Relaxed crystal structures

SiAs4Se8 (P-4), relaxed in r2SCAN+rVV10:
{"group": "P-4", "cell": {"a": 8.122, "c": 5.458}, "sites": [["Si", "1c", 0.5, 0.5, 0], ["As", "4h", 0.3051, 0.1263, 0.0587], ["Se", "4h", 0.0575, 0.2229, 0.2608], ["Se", "4h", 0.3477, 0.3361, 0.7461]]}

CsAsSe3 (P21), relaxed in r2SCAN+rVV10:
{"group": "P2_1", "cell": {"a": 5.016, "b": 7.868, "c": 8.565, "beta": 99.94}, "sites": [["Cs", "2a", 0.0633, 0, 0.1861], ["As", "2a", 0.2832, 0.0489, 0.7569], ["Se", "2a", 0.0875, 0.4011, 0.4184], ["Se", "2a", 0.4149, 0.6133, 0.4408], ["Se", "2a", 0.4863, 0.8297, 0.9054]]}

CsAsSe3 (P21/c), relaxed in r2SCAN+rVV10:
{"group": "P2_1/c", "cell": {"a": 5.843, "b": 7.08, "c": 17.286, "beta": 108.54}, "sites": [["Cs", "4e", 0.7717, 0.575, 0.162], ["As", "4e", 0.242, -0.0157, 0.1247], ["Se", "4e", 0.6248, 0.0765, 0.1995], ["Se", "4e", 0.0956, 0.2824, 0.0536], ["Se", "4e", 0.305, 0.8202, 0.0074]]}

AsSe2 (C2), relaxed in r2SCAN+rVV10:
{"group": "C2", "cell": {"a": 15.04, "b": 4.186, "c": 5.709, "beta": 116.83}, "sites": [["As", "4c", 0.1661, 0.9131, 0.0707], ["Se", "4c", 0.0266, 0.2777, 0.8349], ["Se", "4c", 0.1923, 0.7836, 0.6971]]}
